Relaxed structures from a DFT study of the reaction HCOOH* → HCO* + OH* on Mo(110) precovered with 10.7 O per nm²

They can include metastable forms and reference structures, such as a clean host or a free molecule. Learned potentials proposed many of the starting structures, and made any amorphous part.

A slab (Mo64O12), relaxed in rev-vdW-DF2 with the first 32 atoms held:
76
Lattice="10.9074 0 0 -3.6358 10.2836 0 0 0 22.5" pbc="T T F"
Mo 0 0 6
Mo 2.727 0 6
Mo 5.454 0 6
Mo 8.181 0 6
Mo -0.909 2.571 6
Mo 1.818 2.571 6
Mo 4.545 2.571 6
Mo 7.272 2.571 6
Mo -1.818 5.142 6
Mo 0.909 5.142 6
Mo 3.636 5.142 6
Mo 6.363 5.142 6
Mo -2.727 7.713 6
Mo 0 7.713 6
Mo 2.727 7.713 6
Mo 5.454 7.713 6
Mo 0.909 1.285 8.226
Mo 3.636 1.285 8.226
Mo 6.363 1.285 8.226
Mo 9.089 1.285 8.226
Mo 0 3.856 8.226
Mo 2.727 3.856 8.226
Mo 5.454 3.856 8.226
Mo 8.181 3.856 8.226
Mo -0.909 6.427 8.226
Mo 1.818 6.427 8.226
Mo 4.545 6.427 8.226
Mo 7.272 6.427 8.226
Mo -1.818 8.998 8.226
Mo 0.909 8.998 8.226
Mo 3.636 8.998 8.226
Mo 6.363 8.998 8.226
Mo 1.787 2.542 10.431
Mo 4.534 2.547 10.428
Mo 7.243 2.578 10.429
Mo -3.628 10.272 10.448
Mo 5.481 0.012 10.469
Mo 8.203 0.008 10.466
Mo 9.963 2.586 10.525
Mo -1.784 5.131 10.488
Mo 0.934 5.118 10.522
Mo 3.67 5.098 10.465
Mo 6.395 5.115 10.464
Mo -2.672 7.715 10.472
Mo 0.071 7.728 10.459
Mo 2.807 7.694 10.489
Mo 5.525 7.694 10.471
Mo -0.897 10.273 10.475
Mo 8.969 1.276 12.597
Mo 2.603 3.585 12.636
Mo 0.83 1.239 12.672
Mo 3.585 1.179 12.664
Mo 6.293 1.191 12.653
Mo 5.192 3.738 12.674
Mo 7.909 3.781 12.691
Mo 2.165 6.317 12.742
Mo 4.945 6.393 12.706
Mo 7.632 6.469 12.689
Mo -0.559 6.554 12.687
Mo 1.046 8.919 12.718
Mo 3.739 8.879 12.663
Mo -1.724 8.986 12.739
Mo 6.435 9.006 12.74
Mo -0.322 3.951 12.93
O 3.652 5.063 13.677
O 6.392 5.07 13.681
O 9.095 5.104 13.701
O 1.101 2.933 13.821
O 4.985 0.327 13.886
O 2.202 0.389 13.888
O 10.233 0.433 13.878
O 0.696 5.545 13.878
O 2.394 7.988 13.892
O 5.06 8.014 13.903
O 7.79 8.056 13.923
O -0.373 8.112 13.958
